Relaxed crystal structures

MnGa2S4 (I-4), relaxed in r2SCAN:
{"group": "I-4", "cell": {"a": 5.46, "c": 10.279}, "sites": [["Mn", "2a", 0, 0, 0], ["Ga", "2b", 0, 0, 0.5], ["Ga", "2c", 0, 0.5, 0.25], ["S", "8g", 0.2393, 0.24, 0.369]]}

Gd2HgS4 (Fd-3m), relaxed in r2SCAN:
{"group": "Fd-3m", "origin": 2, "cell": {"a": 11.364}, "sites": [["Gd", "16c", 0, 0, 0], ["Hg", "8b", 0.375, 0.375, 0.375], ["S", "32e", 0.2432, 0.2432, 0.2432]]}

TlMn2S4 (P2/m), relaxed in r2SCAN:
{"group": "P2/m", "cell": {"a": 5.974, "b": 3.485, "c": 7.627, "beta": 90.82}, "sites": [["Tl", "1a", 0, 0, 0], ["Mn", "1c", 0, 0, 0.5], ["Mn", "1h", 0.5, 0.5, 0.5], ["S", "2m", 0.3288, 0, 0.3296], ["S", "2n", 0.1678, 0.5, 0.6762]]}

TlMn2S4 (P2/m), relaxed in r2SCAN+U:
{"group": "P2/m", "cell": {"a": 6.076, "b": 3.544, "c": 7.532, "beta": 90.72}, "sites": [["Tl", "1a", 0, 0, 0], ["Mn", "1c", 0, 0, 0.5], ["Mn", "1h", 0.5, 0.5, 0.5], ["S", "2m", 0.3283, 0, 0.3274], ["S", "2n", 0.1655, 0.5, 0.6809]]}

EuAl2S4 (Cccm), relaxed in r2SCAN:
{"group": "Cccm", "cell": {"a": 5.935, "b": 10.404, "c": 10.439}, "sites": [["Eu", "4a", 0, 0, 0.25], ["Al", "8l", 0.0011, 0.261, 0], ["S", "8k", 0.25, 0.25, 0.1634], ["S", "8l", 0.2333, 0.9129, 0]]}

EuAl2S4 (Fddd), relaxed in r2SCAN:
{"group": "Fddd", "origin": 1, "cell": {"a": 12.138, "b": 20.713, "c": 20.369}, "sites": [["Eu", "8a", 0, 0, 0], ["Eu", "8b", 0.5, 0.5, 0.5], ["Eu", "16f", 0, 0.2517, 0], ["Al", "32h", 0.0027, 0.1255, 0.1369], ["Al", "32h", 0.5414, 0.1249, 0.1785], ["S", "32h", 0.1241, 0.0431, 0.1254], ["S", "32h", 0.8888, 0.1258, 0.0487], ["S", "32h", 0.8829, 0.1259, 0.2201], ["S", "32h", 0.6257, 0.0427, 0.125]]}

MgAl2S4 (Fd-3m), relaxed in r2SCAN:
{"group": "Fd-3m", "origin": 2, "cell": {"a": 10.172}, "sites": [["Mg", "8a", 0.125, 0.125, 0.125], ["Al", "16d", 0.5, 0.5, 0.5], ["S", "32e", 0.2618, 0.2618, 0.2618]]}
